Relaxed structures from a DFT study of acetic acid adsorbed on α-cristobalite SiO2(101) with 4.9 single silanols per nm²

They can include metastable forms and reference structures, such as a clean host or a free molecule. Learned potentials proposed many of the starting structures, and made any amorphous part.

A slab (C2H20O66Si32), relaxed in r2SCAN+rVV10 with the first 40 atoms held:
120
Lattice="12.8567 0 0 -2.0524 12.6918 0 0 0 29" pbc="T T F"
H 7.08 2.814 5
H 3.353 5.987 5
H -0.375 9.16 5
H 8.755 12.333 5
H 1.73 0.184 5.474
H 10.859 3.357 5.474
H 7.132 6.53 5.474
H 3.405 9.703 5.474
O 5.86 1.102 6.332
O 2.133 4.275 6.332
O 11.262 7.448 6.332
O 7.535 10.621 6.332
Si 6.589 2.542 6.355
Si 2.862 5.715 6.355
Si -0.866 8.888 6.355
Si 8.264 12.061 6.355
Si 2.254 0.294 6.843
O 9.267 0.518 6.773
Si 11.383 3.467 6.843
O 5.539 3.691 6.773
Si 7.656 6.64 6.843
O 1.812 6.864 6.773
Si 3.929 9.813 6.843
O 10.941 10.037 6.773
O 0 2.816 6.898
O 9.129 5.989 6.898
O 5.402 9.162 6.898
O 1.675 12.335 6.898
Si 5.232 0.017 7.345
O 2.383 1.84 7.29
Si 1.505 3.19 7.345
O 11.512 5.013 7.29
Si 10.634 6.363 7.345
O 7.785 8.186 7.29
Si 6.907 9.536 7.345
O 4.058 11.358 7.29
O 7.806 2.577 7.414
O 4.078 5.75 7.414
O 0.351 8.923 7.414
O 9.48 12.096 7.414
Si 9.102 1.717 7.852
O 10.408 2.67 7.865
Si 5.381 4.893 7.851
O 6.68 5.851 7.864
Si 1.65 8.066 7.857
O 2.954 9.019 7.863
Si 10.779 11.238 7.855
O -0.774 12.193 7.863
O 5.279 0.662 8.818
O 1.497 3.799 8.847
O 10.652 7.028 8.807
O 6.931 10.178 8.823
O 8.867 1.14 9.34
O 5.21 4.32 9.353
O 1.468 7.512 9.368
O 10.587 10.669 9.355
Si 4.594 0.397 10.244
O 9.259 5.324 10.229
Si 9.994 6.768 10.249
O 5.473 8.516 10.238
O 1.75 11.678 10.2
Si 0.872 3.585 10.322
Si 6.26 9.933 10.263
O 0.071 2.183 10.367
O 3.569 1.605 10.559
O 8.943 7.947 10.588
O 5.239 11.136 10.598
O -0.106 4.816 10.688
Si 9.378 1.326 10.865
Si 5.703 4.537 10.883
Si 1.94 7.726 10.906
Si 11.052 10.875 10.895
O 10.835 0.665 11.03
O 7.178 3.947 11.137
O -0.323 10.275 11.128
O 9.529 2.889 11.245
O 3.41 7.113 11.159
O 5.786 6.101 11.266
O 11.171 6.841 11.348
O 2.058 9.293 11.292
O -1.697 12.432 11.298
O 5.735 0.421 11.387
Si 12.34 1.099 11.43
O 2.072 3.576 11.418
Si 8.737 4.288 11.372
Si 4.962 7.482 11.382
O 7.416 9.947 11.395
Si 1.217 10.668 11.359
Si 3.407 2.719 11.716
Si 8.733 9.071 11.739
Si 5.008 12.256 11.748
O 8.326 0.563 11.834
O 4.658 3.731 11.823
Si -0.394 5.975 11.791
O 10.012 10.056 11.828
O 0.899 6.954 11.874
O 8.988 4.973 12.828
O 5.198 8.164 12.845
O 1.432 11.417 12.799
O 12.336 1.669 12.933
H 3.201 0.973 13.129
H 9.906 4.959 13.143
H 2.336 11.388 13.144
O 3.257 1.939 13.153
O -0.835 5.365 13.22
H 6.11 8.132 13.169
O 8.379 8.342 13.154
O 4.648 11.532 13.162
H 0.171 2.222 13.322
H 8.762 7.472 13.311
H 5.023 10.659 13.322
H -0.25 4.714 13.675
O 0.887 3.689 14.312
H 3.035 2.881 14.54
H 1.948 6.321 14.823
C 1.783 4.232 14.954
O 2.965 3.682 15.122
C 1.647 5.583 15.572
H 0.61 5.777 15.835
H 2.303 5.688 16.432

A slab (C2H20O66Si32), relaxed in r2SCAN+rVV10 with the first 40 atoms held:
120
Lattice="12.8567 0 0 -2.0524 12.6918 0 0 0 29" pbc="T T F"
H 7.08 2.814 5
H 3.353 5.987 5
H -0.375 9.16 5
H 8.755 12.333 5
H 1.73 0.184 5.474
H 10.859 3.357 5.474
H 7.132 6.53 5.474
H 3.405 9.703 5.474
O 5.86 1.102 6.332
O 2.133 4.275 6.332
O 11.262 7.448 6.332
O 7.535 10.621 6.332
Si 6.589 2.542 6.355
Si 2.862 5.715 6.355
Si -0.866 8.888 6.355
Si 8.264 12.061 6.355
Si 2.254 0.294 6.843
O 9.267 0.518 6.773
Si 11.383 3.467 6.843
O 5.539 3.691 6.773
Si 7.656 6.64 6.843
O 1.812 6.864 6.773
Si 3.929 9.813 6.843
O 10.941 10.037 6.773
O 0 2.816 6.898
O 9.129 5.989 6.898
O 5.402 9.162 6.898
O 1.675 12.335 6.898
Si 5.232 0.017 7.345
O 2.383 1.84 7.29
Si 1.505 3.19 7.345
O 11.512 5.013 7.29
Si 10.634 6.363 7.345
O 7.785 8.186 7.29
Si 6.907 9.536 7.345
O 4.058 11.358 7.29
O 7.806 2.577 7.414
O 4.078 5.75 7.414
O 0.351 8.923 7.414
O 9.48 12.096 7.414
Si 9.105 1.72 7.857
O 10.409 2.673 7.864
Si 5.377 4.892 7.855
O 6.68 5.847 7.863
Si 1.647 8.063 7.851
O 2.953 9.016 7.865
Si 10.783 11.239 7.851
O -0.775 12.197 7.864
O 5.25 0.683 8.807
O 1.529 3.832 8.824
O 10.681 7.008 8.817
O 6.899 10.145 8.847
O 1.413 7.487 9.34
O 8.922 1.166 9.369
O 5.185 4.324 9.355
O 10.612 10.666 9.353
Si 4.591 0.423 10.249
O 0.07 2.171 10.239
O 9.205 5.331 10.2
Si 9.996 6.743 10.243
O 1.803 11.671 10.229
Si 0.857 3.587 10.264
Si 6.274 9.931 10.321
O 5.473 8.529 10.365
O 3.54 1.603 10.587
O -0.163 4.791 10.598
O 8.97 7.95 10.558
O 5.295 11.162 10.687
Si 9.394 1.38 10.906
Si 5.649 4.53 10.895
Si 1.924 7.674 10.866
Si -1.753 10.882 10.883
O 3.381 7.013 11.033
O 7.131 3.93 11.129
O -0.277 10.293 11.137
O 10.864 0.767 11.16
O 2.074 9.236 11.245
O 5.769 0.495 11.347
O 9.511 2.946 11.292
O 5.758 6.087 11.299
O -1.67 12.447 11.266
Si 12.415 1.136 11.383
O 2.014 3.601 11.395
Si 8.672 4.322 11.359
O 11.136 6.768 11.387
Si 4.886 7.447 11.43
O 7.474 9.922 11.418
Si 1.281 10.635 11.372
Si 3.331 2.726 11.739
Si -0.395 5.912 11.747
Si 8.809 9.064 11.715
O 4.609 3.71 11.829
O 0.871 6.911 11.834
O 10.059 10.077 11.822
Si 5.007 12.321 11.79
O 8.353 0.607 11.874
O -0.205 1.816 12.847
O 8.887 5.071 12.799
O 1.532 11.321 12.828
O 4.886 8.02 12.932
H 9.791 5.042 13.144
H 8.602 7.318 13.129
H 2.45 11.306 13.144
H 0.707 1.785 13.17
O 2.977 1.996 13.153
O -0.756 5.188 13.161
O 8.658 8.284 13.152
O 4.565 11.709 13.218
H 3.36 1.125 13.31
H -0.378 4.317 13.325
H 5.581 8.569 13.32
H 5.153 11.06 13.674
O 6.299 10.049 14.309
H 8.45 9.245 14.533
H 9.461 -0.001 14.727
C 7.205 10.611 14.92
O 8.388 10.063 15.091
C 7.083 11.982 15.495
H 6.048 12.202 15.739
H 7.732 12.102 16.359
